Relaxed crystal structures

CuGe2P3 (Cc), relaxed in r2SCAN+rVV10:
{"group": "Cc", "cell": {"a": 6.515, "b": 11.313, "c": 6.529, "beta": 109.2}, "sites": [["Cu", "4a", 0, 0.0844, 0], ["Ge", "4a", 0.0178, 0.4178, 0.0071], ["Ge", "4a", -0.0034, 0.7523, 0.0055], ["P", "4a", 0.3646, 0.0821, 0.1253], ["P", "4a", 0.3902, 0.4222, 0.1365], ["P", "4a", 0.3807, 0.747, 0.1219]]}

AgGe2P3 (Cc), relaxed in r2SCAN+rVV10:
{"group": "Cc", "cell": {"a": 6.696, "b": 11.712, "c": 6.661, "beta": 108.25}, "sites": [["Ag", "4a", 0, 0.0835, 0], ["Ge", "4a", 0.0161, 0.4162, -0.004], ["Ge", "4a", -0.0101, 0.7464, -0.007], ["P", "4a", 0.3824, 0.0787, 0.1218], ["P", "4a", 0.3734, 0.4073, 0.1148], ["P", "4a", 0.3665, 0.7579, 0.1154]]}

Ge7Si (P-43m), relaxed in r2SCAN+rVV10:
{"group": "P-43m", "cell": {"a": 5.622}, "sites": [["Si", "1a", 0, 0, 0], ["Ge", "3c", 0, 0.5, 0.5], ["Ge", "4e", 0.2472, 0.2472, 0.2472]]}

Ge6Si (R-3), relaxed in r2SCAN+rVV10:
{"group": "R-3", "cell": {"a": 10.513, "c": 9.73}, "sites": [["Si", "6c", 0, 0, 0.121], ["Ge", "18f", 0.4321, 0.1457, 0.128], ["Ge", "18f", 0.5715, 0.8564, 0.1235]]}

CuGaGe2P4 (I-4), relaxed in r2SCAN+rVV10:
{"group": "I-4", "cell": {"a": 5.365, "c": 10.665}, "sites": [["Cu", "2a", 0, 0, 0], ["Ge", "2b", 0, 0, 0.5], ["Ge", "2c", 0, 0.5, 0.25], ["Ga", "2d", 0, 0.5, 0.75], ["P", "8g", 0.2414, 0.2453, 0.1201]]}

Ge23Si4 (Fd-3m), relaxed in r2SCAN+rVV10:
{"group": "Fd-3m", "origin": 1, "cell": {"a": 16.849}, "sites": [["Si", "32e", 0.3328, 0.3328, 0.3328], ["Ge", "8a", 0, 0, 0], ["Ge", "32e", 0.6667, 0.6667, 0.6667], ["Ge", "48f", 0.3333, 0, 0], ["Ge", "96g", 0.1657, 0.1657, -0.0007]]}

Ge23Si4 (Imma), relaxed in r2SCAN+rVV10:
{"group": "Imma", "cell": {"a": 3.974, "b": 3.974, "c": 151.794}, "sites": [["Si", "4e", 0, 0.25, 0.0044], ["Si", "4e", 0, 0.25, 0.4869], ["Si", "4e", 0, 0.25, 0.5218], ["Si", "4e", 0, 0.25, 0.9695], ["Ge", "4e", 0, 0.25, 0.0395], ["Ge", "4e", 0, 0.25, 0.4512], ["Ge", "4e", 0, 0.25, 0.5582], ["Ge", "4e", 0, 0.25, 0.9325], ["Ge", "4e", 0, 0.25, 0.0769], ["Ge", "4e", 0, 0.25, 0.4138], ["Ge", "4e", 0, 0.25, 0.5956], ["Ge", "4e", 0, 0.25, 0.895], ["Ge", "4e", 0, 0.25, 0.1143], ["Ge", "4e", 0, 0.25, 0.3763], ["Ge", "4e", 0, 0.25, 0.633], ["Ge", "4e", 0, 0.25, 0.8576], ["Ge", "4e", 0, 0.25, 0.1517], ["Ge", "4e", 0, 0.25, 0.3389], ["Ge", "4e", 0, 0.25, 0.6705], ["Ge", "4e", 0, 0.25, 0.8202], ["Ge", "4e", 0, 0.25, 0.1892], ["Ge", "4e", 0, 0.25, 0.3015], ["Ge", "4e", 0, 0.25, 0.7079], ["Ge", "4e", 0, 0.25, 0.7828], ["Ge", "4e", 0, 0.25, 0.2266], ["Ge", "4e", 0, 0.25, 0.264], ["Ge", "4e", 0, 0.25, 0.7453]]}
